Relaxed crystal structures

BaNb4O11 (P6322), relaxed in r2SCAN:
{"group": "P6_322", "cell": {"a": 6.335, "c": 12.458}, "sites": [["Ba", "2c", "1/3", "2/3", 0.25], ["Nb", "2d", "1/3", "2/3", 0.75], ["Nb", "6g", 0.6474, 0, 0], ["O", "4f", "1/3", "2/3", 0.0329], ["O", "6g", 0.2405, 0, 0], ["O", "12i", 0.0716, 0.437, 0.6519]]}

Nb2O3 (C2/c), relaxed in r2SCAN:
{"group": "C2/c", "cell": {"a": 9.343, "b": 5.236, "c": 5.179, "beta": 116.91}, "sites": [["Nb", "8f", 0.0833, 0.2096, 0.032], ["O", "4e", 0, 0.4497, 0.25], ["O", "8f", 0.1802, 0.1351, 0.74]]}

Ba13Nb14O42 (P-1), relaxed in r2SCAN:
{"group": "P-1", "cell": {"a": 9.135, "b": 10.01, "c": 11.557, "alpha": 73.25, "beta": 71.56, "gamma": 89.99}, "sites": [["Ba", "1a", 0, 0, 0], ["Ba", "2i", 0.1408, 0.2816, 0.1482], ["Ba", "2i", 0.1416, 0.2826, 0.6403], ["Ba", "2i", 0.2849, 0.5713, 0.2863], ["Ba", "2i", 0.2863, 0.572, 0.785], ["Ba", "2i", 0.4233, 0.8592, 0.4297], ["Ba", "2i", 0.4277, 0.8578, 0.9283], ["Nb", "1e", 0.5, 0.5, 0], ["Nb", "1h", 0.5, 0.5, 0.5], ["Nb", "2i", 0.0703, 0.6468, 0.5705], ["Nb", "2i", 0.071, 0.6429, 0.0718], ["Nb", "2i", 0.211, 0.9295, 0.2184], ["Nb", "2i", 0.2122, 0.9294, 0.7111], ["Nb", "2i", 0.3533, 0.2114, 0.359], ["Nb", "2i", 0.3572, 0.2134, 0.8572], ["O", "1c", 0, 0.5, 0], ["O", "1g", 0, 0.5, 0.5], ["O", "2i", 0.0001, 0.4999, 0.2499], ["O", "2i", 0.0004, 1.0001, 0.7533], ["O", "2i", 0.1425, 0.7857, 0.1432], ["O", "2i", 0.143, 0.2853, 0.8928], ["O", "2i", 0.1426, 0.7855, 0.8928], ["O", "2i", 0.1454, 0.29, 0.3913], ["O", "2i", 0.1446, 0.7825, 0.3913], ["O", "2i", 0.1452, 0.7822, 0.6449], ["O", "2i", 0.2854, 0.0715, 0.036], ["O", "2i", 0.2858, 0.0714, 0.7857], ["O", "2i", 0.2857, 0.5713, 0.0358], ["O", "2i", 0.2858, 0.5712, 0.5356], ["O", "2i", 0.2899, 0.0723, 0.2827], ["O", "2i", 0.2904, 0.0723, 0.5361], ["O", "2i", 0.4286, 0.3569, 0.1784], ["O", "2i", 0.4289, 0.3572, 0.4286], ["O", "2i", 0.4285, 0.3569, 0.9286], ["O", "2i", 0.4286, 0.357, 0.6787], ["O", "2i", 0.4285, 0.857, 0.6786], ["O", "2i", 0.4285, 0.8575, 0.1786]]}

Ba4Nb14O23 (Cmmm), relaxed in r2SCAN:
{"group": "Cmmm", "cell": {"a": 12.471, "b": 20.834, "c": 4.154}, "sites": [["Ba", "8p", 0.1692, 0.3981, 0], ["Nb", "2a", 0, 0, 0], ["Nb", "2c", 0.5, 0, 0.5], ["Nb", "4h", 0.1632, 0, 0.5], ["Nb", "4i", 0, 0.2034, 0], ["Nb", "4j", 0, 0.099, 0.5], ["Nb", "4j", 0, 0.2975, 0.5], ["Nb", "8q", 0.1597, 0.201, 0.5], ["O", "2b", 0.5, 0, 0], ["O", "4g", 0.1706, 0, 0], ["O", "4h", 0.339, 0, 0.5], ["O", "4i", 0, 0.1002, 0], ["O", "4i", 0, 0.3039, 0], ["O", "4j", 0, 0.4045, 0.5], ["O", "8p", 0.1668, 0.1962, 0], ["O", "8q", 0.1665, 0.3013, 0.5], ["O", "8q", 0.1699, 0.0996, 0.5]]}
